Relaxed structures: P-3m1 TiTe2(0001) on I41md TaP(103)

6 cells of TiTe2(0001) on 3 of TaP(103), with [1-210] along [3-1-1]; the film is strained by +2.5% and −1.4% in the plane and −0.3% along its normal. The learned potential PET-MAD placed the film on the substrate, for up to three pairs of terminations. DFT then relaxed up to 6 Å on each side of the interface, with the rest of the substrate held and the rest of the film rigid, and the same atoms of each slab alone.

The interface (30 P, 30 Ta, 24 Te and 12 Ti atoms), relaxed in r2SCAN+rVV10:
96
Lattice="1.6588 7.5478 0 -9.9531 0 0 0 0 38.4" pbc="T T F"
P -6.635 0.379 7.558
P -3.318 0.379 7.558
P 0 0.379 7.558
Ta -8.295 2.226 7.749
Ta -4.977 2.226 7.749
Ta -1.659 2.226 7.749
Ta -8.296 5.571 8.111
Ta -4.978 5.571 8.111
Ta -1.66 5.571 8.111
P -6.636 3.841 8.504
P -3.318 3.841 8.504
P 0 3.841 8.504
Ta -8.293 0.151 9.678
Ta -4.976 0.151 9.678
Ta -1.658 0.151 9.678
Ta -8.294 3.345 10.422
Ta -4.976 3.345 10.422
Ta -1.659 3.345 10.422
P -8.295 5.904 10.47
P -4.977 5.904 10.47
P -1.659 5.904 10.47
P -6.636 1.52 11.052
P -3.318 1.52 11.052
P 0 1.52 11.052
Ta -6.635 5.468 12.299
Ta -3.318 5.468 12.299
Ta 0 5.468 12.299
Ta -8.294 1.148 12.923
Ta -4.976 1.148 12.923
Ta -1.659 1.148 12.923
P -8.294 3.665 12.924
P -4.977 3.665 12.924
P -1.659 3.665 12.924
P -8.296 6.896 13.545
P -4.98 6.9 13.538
P -1.655 6.897 13.542
Ta -6.646 3.271 14.799
Ta -3.319 3.267 14.803
Ta -0.001 3.275 14.805
P -8.309 1.464 15.426
P -4.985 1.457 15.41
P -1.653 1.462 15.427
Ta -6.641 6.5 15.421
Ta -3.322 6.495 15.405
Ta -0.005 6.501 15.433
P -4.985 4.691 16.015
P -1.655 4.692 16.037
P -8.297 4.699 16.067
Ta -6.624 1.043 17.268
Ta -3.336 1.046 17.267
Ta -0.003 1.079 17.315
Ta -3.337 4.272 17.821
Ta -0.023 4.303 17.933
Ta -6.591 4.363 17.896
P -3.326 6.768 17.922
P -6.653 6.856 17.914
P -0.032 6.815 17.951
P -8.258 2.629 18.432
P -4.997 2.536 18.451
P -1.696 2.561 18.466
Te 0.068 4.355 20.926
Te -6.248 5.384 20.854
Te -0.673 0.55 20.969
Te -3.466 3.177 21.049
Te -2.618 6.885 21.036
Te -7.092 1.763 21.055
Ti -8.373 5.988 22.63
Ti -2.828 1.015 22.659
Ti -9.228 2.169 22.675
Ti -5.685 3.441 22.738
Ti -1.998 4.799 22.742
Ti -4.763 7.205 22.662
Te -8.594 0.075 24.316
Te -4.988 1.327 24.342
Te -0.523 6.435 24.341
Te -1.403 2.666 24.363
Te -7.802 3.89 24.35
Te -4.198 5.137 24.36
Te -0.824 0.508 27.551
Te -7.182 1.766 27.551
Te -3.588 3.024 27.551
Te 0.006 4.282 27.551
Te -6.353 5.54 27.551
Te -2.759 6.798 27.551
Ti -2.959 0.909 29.248
Ti -9.317 2.167 29.248
Ti -5.723 3.425 29.248
Ti -2.129 4.683 29.248
Ti -8.488 5.941 29.248
Ti -4.894 7.199 29.248
Te -8.692 0.074 30.951
Te -5.098 1.332 30.951
Te -1.504 2.59 30.951
Te -7.863 3.848 30.951
Te -4.269 5.106 30.951
Te -0.674 6.364 30.951

The strained slab of P-3m1 TiTe2(0001) alone (24 Te and 12 Ti atoms), relaxed in r2SCAN+rVV10:
36
Lattice="1.6588 7.5478 0 -9.9531 0 0 0 0 23.04" pbc="T T F"
Te -0.746 0.564 6.519
Te -7.106 1.821 6.52
Te -3.511 3.08 6.519
Te 0.083 4.337 6.52
Te -6.276 5.596 6.519
Te -2.682 6.853 6.52
Ti -2.89 0.974 8.221
Ti -9.256 2.236 8.222
Ti -5.656 3.489 8.22
Ti -2.068 4.753 8.222
Ti -8.421 6.004 8.221
Ti -4.832 7.268 8.222
Te -8.625 0.128 9.903
Te -5.03 1.387 9.903
Te -1.437 2.644 9.903
Te -7.794 3.903 9.903
Te -4.201 5.159 9.903
Te -0.606 6.419 9.903
Te -0.823 0.536 13.093
Te -7.182 1.794 13.093
Te -3.588 3.051 13.093
Te 0.006 4.309 13.093
Te -6.353 5.567 13.093
Te -2.758 6.825 13.093
Ti -2.958 0.936 14.789
Ti -9.317 2.194 14.789
Ti -5.723 3.452 14.789
Ti -2.129 4.71 14.789
Ti -8.488 5.968 14.789
Ti -4.893 7.226 14.789
Te -8.692 0.102 16.493
Te -5.098 1.36 16.493
Te -1.503 2.618 16.493
Te -7.862 3.876 16.493
Te -4.268 5.134 16.493
Te -0.674 6.392 16.493
